Relaxed structures: Mg2AgZn3

In Mg2AgZn3, a fraction x of the Zn atoms was replaced by Hg. Every composition used one cell of 6 atoms with 3 of these sites, and the atoms and the lattice relaxed.

Mg2AgZn3 (R-3m), relaxed in BEEF-vdW (VASP):
{"group": "R-3m", "cell": {"a": 5.237, "c": 13.413}, "sites": [["Ag", "3a", 0, 0, 0], ["Mg", "6c", 0, 0, 0.3764], ["Zn", "9d", 0, 0.5, 0.5]]}

Mg2AgZn3 (R-3m), relaxed in HSEsol (our DFT code):
{"group": "R-3m", "cell": {"a": 5.159, "c": 12.976}, "sites": [["Ag", "3a", 0, 0, 0], ["Mg", "6c", 0, 0, 0.375], ["Zn", "9d", 0, 0.5, 0.5]]}

Mg2AgZn2Hg (C2/m), relaxed in PBEsol (our DFT code):
{"group": "C2/m", "cell": {"a": 9.205, "b": 5.154, "c": 5.544, "beta": 125.16}, "sites": [["Ag", "2a", 0, 0, 0], ["Hg", "2c", 0, 0, 0.5], ["Mg", "4i", 0.1208, 0.5, 0.3651], ["Zn", "4e", 0.25, 0.25, 0]]}

Mg2AgZn2Hg (C2/m), relaxed in BEEF-vdW (VASP):
{"group": "C2/m", "cell": {"a": 9.432, "b": 5.269, "c": 5.733, "beta": 124.44}, "sites": [["Ag", "2a", 0, 0, 0], ["Hg", "2c", 0, 0, 0.5], ["Mg", "4i", 0.1182, 0.5, 0.3586], ["Zn", "4e", 0.25, 0.25, 0]]}

Mg2AgZn2Hg (C2/m), relaxed in HSE06 (our DFT code):
{"group": "C2/m", "cell": {"a": 9.41, "b": 5.277, "c": 5.541, "beta": 125.67}, "sites": [["Ag", "2a", 0, 0, 0], ["Hg", "2c", 0, 0, 0.5], ["Mg", "4i", 0.1227, 0.5, 0.3701], ["Zn", "4e", 0.25, 0.25, 0]]}

Mg2AgZn2Hg (C2/m), relaxed in HSEsol (our DFT code):
{"group": "C2/m", "cell": {"a": 9.303, "b": 5.218, "c": 5.477, "beta": 125.8}, "sites": [["Ag", "2a", 0, 0, 0], ["Hg", "2c", 0, 0, 0.5], ["Mg", "4i", 0.123, 0.5, 0.3702], ["Zn", "4e", 0.25, 0.25, 0]]}

Mg2AgZnHg2 (C2/m), unstable to distortion according to a learned potential, relaxed in PBEsol (our DFT code):
{"group": "C2/m", "cell": {"a": 9.067, "b": 5.825, "c": 5.341, "beta": 123.79}, "sites": [["Ag", "2a", 0, 0, 0], ["Hg", "4f", 0.25, 0.25, 0.5], ["Mg", "4i", 0.131, 0.5, 0.8805], ["Zn", "2c", 0, 0, 0.5]]}

Mg2AgZnHg2 (C2/m), unstable to distortion according to a learned potential, relaxed in HSE06 (our DFT code):
{"group": "C2/m", "cell": {"a": 9.312, "b": 5.742, "c": 5.446, "beta": 123.6}, "sites": [["Ag", "2a", 0, 0, 0], ["Hg", "4f", 0.25, 0.25, 0.5], ["Mg", "4i", 0.1282, 0.5, 0.876], ["Zn", "2c", 0, 0, 0.5]]}

Mg2AgHg3 (R-3m), unstable to distortion according to a learned potential, relaxed in PBEsol (our DFT code):
{"group": "R-3m", "cell": {"a": 5.745, "c": 13.411}, "sites": [["Ag", "3a", 0, 0, 0], ["Hg", "9d", 0, 0.5, 0.5], ["Mg", "6c", 0, 0, 0.3727]]}

Mg2AgHg3 (R-3m), unstable to distortion according to a learned potential, relaxed in BEEF-vdW (VASP):
{"group": "R-3m", "cell": {"a": 6.112, "c": 13.628}, "sites": [["Ag", "3a", 0, 0, 0], ["Hg", "9d", 0, 0.5, 0.5], ["Mg", "6c", 0, 0, 0.3722]]}

Mg2AgHg3 (R-3m), unstable to distortion according to a learned potential, relaxed in HSE06 (our DFT code):
{"group": "R-3m", "cell": {"a": 5.757, "c": 13.741}, "sites": [["Ag", "3a", 0, 0, 0], ["Hg", "9d", 0, 0.5, 0.5], ["Mg", "6c", 0, 0, 0.3732]]}
